Relaxed structures: AgTa0.25Nb0.75O3/BiScO3 on BiScO3(001)

Each layer is strained to the substrate's lattice, and an alloy is one ordered cell. In a superlattice, the layers' middles were held while the interfaces relaxed.

Bulk AgTa0.25Nb0.75O3, strained in its (001) plane, started from a⁻a⁻c⁻ tilts (AgTa0.25Nb0.75O3), relaxed in r2SCAN:
{"group": "P-1", "cell": {"a": 5.697, "b": 5.697, "c": 7.753, "alpha": 90.02, "beta": 90.04, "gamma": 90.0}, "sites": [["Ag", "2i", 0, 0.4951, 0.2505], ["Ag", "2i", 0.5, 0.0044, 0.2506], ["Nb", "1b", 0, 0, 0.5], ["Nb", "1e", 0.5, 0.5, 0], ["Nb", "1h", 0.5, 0.5, 0.5], ["O", "2i", 0, 0.935, 0.2501], ["O", "2i", 0.2489, 0.7498, 0.9682], ["O", "2i", 0.2493, 0.2509, 0.468], ["O", "2i", 0.2503, 0.2488, 0.0318], ["O", "2i", 0.2508, 0.7507, 0.532], ["O", "2i", 0.4999, 0.435, 0.7502], ["Ta", "1a", 0, 0, 0]]}

A superlattice of the two layers (11 Ag, 13 Bi, 8 Nb, 72 O, 13 Sc and 3 Ta atoms), relaxed in r2SCAN:
120
Lattice="5.697 0 0 0 5.697 0 0.0069 -0.0051 47.4642" pbc="T T T"
Sc 2.876 2.871 0.039
Ta 5.643 0.011 0.073
O 4.062 1.045 0.228
O 4.72 3.927 0.153
O 0.432 0.054 1.933
Ag 0.01 2.708 1.97
O 2.456 3.025 2.016
Ag 2.889 5.516 1.96
O 4.15 1.292 3.582
O 4.462 4.141 3.634
Nb 2.838 2.605 3.858
Nb 0.042 5.464 3.924
O 1.341 1.512 4.156
O 1.532 4.389 4.203
O 5.307 0.02 5.817
O 3.231 2.856 5.821
Ag 5.69 2.786 5.855
Ag 2.854 5.644 5.867
O 1.425 1.419 7.507
O 1.422 4.272 7.507
Nb 2.851 2.847 7.753
Ta 0.003 5.695 7.753
O 4.28 1.421 7.999
O 4.277 4.275 7.999
O 2.481 2.846 9.69
Ag 5.675 2.846 9.696
O 0.373 5.695 9.692
Ag 2.88 5.695 9.695
O 4.274 1.42 11.382
O 4.278 4.268 11.382
Nb 2.852 2.846 11.63
Nb 0.004 5.694 11.63
O 1.427 1.424 11.877
O 1.43 4.271 11.877
Ag 0.03 2.845 13.563
O 3.223 2.845 13.57
Ag 2.825 5.694 13.564
O 5.331 5.694 13.567
O 1.525 1.307 15.219
O 1.326 4.158 15.245
Ta 0.024 0.19 15.505
Nb 2.836 3.046 15.492
O 4.425 1.543 15.761
O 4.134 4.389 15.755
Ag 2.842 0.115 17.381
O 2.462 2.713 17.42
Ag 0.019 2.923 17.409
O 0.385 5.611 17.425
O 4.354 4.123 19.018
O 4.181 1.242 19.12
Nb 2.877 3.038 19.328
Nb 5.664 0.14 19.375
O 1.578 4.333 19.618
O 1.321 1.436 19.701
O 3.295 2.696 21.238
O 5.317 5.423 21.241
Ag 0.009 2.983 21.433
Bi 2.746 0.407 21.558
O 1.275 1.589 22.789
O 1.882 4.678 23.112
Sc 2.848 2.89 23.301
Sc 0.009 5.635 23.296
O 3.91 1.045 23.514
O 4.566 3.969 23.892
Bi 2.806 5.411 25.236
O 0.614 0.142 25.326
O 2.218 3.083 25.346
Bi 5.619 2.663 25.419
O 4.025 1.177 26.851
O 4.684 3.924 26.952
Sc 5.696 0.024 27.339
Sc 2.874 2.834 27.364
O 1.103 1.764 27.783
O 1.816 4.621 27.789
Bi 2.802 0.183 29.368
O 3.513 2.686 29.372
Bi 0.044 3.061 29.354
O 5.051 5.508 29.361
O 1.076 1.752 30.928
O 1.786 4.6 30.928
Sc 2.855 2.843 31.376
Sc 0.007 5.692 31.376
O 3.924 1.087 31.824
O 4.635 3.935 31.824
O 0.661 0.172 33.387
Bi 5.661 2.643 33.387
O 2.201 3.02 33.387
Bi 2.899 5.491 33.387
O 3.924 1.087 34.95
O 4.635 3.935 34.95
Sc 2.855 2.843 35.398
Sc 0.007 5.692 35.398
O 1.076 1.752 35.846
O 1.786 4.6 35.846
Bi 2.812 0.196 37.409
O 3.51 2.667 37.409
Bi 0.05 3.044 37.409
O 5.05 5.515 37.409
O 1.073 1.75 38.97
O 1.786 4.597 38.971
Sc 0.007 -0.004 39.419
Sc 2.849 2.84 39.426
O 3.922 1.082 39.873
O 4.636 3.931 39.881
O 0.669 0.167 41.421
Bi 5.65 2.646 41.425
O 2.206 3.006 41.433
Bi 2.892 5.495 41.451
O 3.982 1.085 42.984
O 4.688 3.892 43.058
Sc 0.027 5.69 43.436
Sc 2.855 2.827 43.46
O 1.781 4.564 43.848
O 1.25 1.594 43.975
Bi 2.647 0.241 45.424
O 3.455 2.679 45.459
Bi 5.646 3.15 45.52
O 5.212 5.454 45.485
O 1.199 1.479 46.985
O 1.617 4.476 46.954
